Relaxed crystal structures

Ba2LaSbO6 (R-3), relaxed in PBEsol:
{"group": "R-3", "cell": {"a": 6.115, "c": 14.727}, "sites": [["Ba", "6c", 0, 0, 0.2526], ["La", "3a", 0, 0, 0], ["Sb", "3b", 0, 0, 0.5], ["O", "18f", 0.0299, 0.4604, 0.245]]}

Ba2LaAsO6 (Fm-3m), relaxed in r2SCAN:
{"group": "Fm-3m", "cell": {"a": 8.411}, "sites": [["Ba", "8c", 0.25, 0.25, 0.25], ["La", "4a", 0, 0, 0], ["As", "4b", 0.5, 0.5, 0.5], ["O", "24e", 0.2793, 0, 0]]}

Ca2ScAsO6 (I4/m), relaxed in r2SCAN:
{"group": "I4/m", "cell": {"a": 5.376, "c": 7.759}, "sites": [["Ca", "4d", 0, 0.5, 0.25], ["Sc", "2a", 0, 0, 0], ["As", "2b", 0, 0, 0.5], ["O", "4e", 0, 0, 0.2643], ["O", "8h", 0.2108, 0.3214, 0]]}

Ca2ScAsO6 (C2/m), relaxed in r2SCAN:
{"group": "I2/m", "cell": {"a": 5.44, "b": 5.412, "c": 7.624, "beta": 89.29}, "sites": [["Ca", "4i", 0.489, 0, 0.2477], ["Sc", "2a", 0, 0, 0], ["As", "2c", 0, 0, 0.5], ["O", "4i", 0.9187, 0, 0.2668], ["O", "8j", 0.2675, 0.2628, 0.0444]]}

Ca2ScAsO6 (P21/c), relaxed in r2SCAN:
{"group": "P2_1/n", "cell": {"a": 5.377, "b": 5.448, "c": 7.639, "beta": 89.77}, "sites": [["Ca", "4e", 0.491, 0.0405, 0.2496], ["Sc", "2a", 0, 0, 0], ["As", "2d", 0, 0, 0.5], ["O", "4e", 0.5758, 0.4811, 0.2338], ["O", "4e", 0.2274, 0.3035, 0.0388], ["O", "4e", 0.1933, 0.2734, 0.459]]}

Sr2ScAsO6 (R-3), relaxed in PBEsol:
{"group": "R-3", "cell": {"a": 5.513, "c": 13.47}, "sites": [["Sr", "6c", 0, 0, 0.2501], ["Sc", "3a", 0, 0, 0], ["As", "3b", 0, 0, 0.5], ["O", "18f", 0.0191, 0.4878, 0.2455]]}
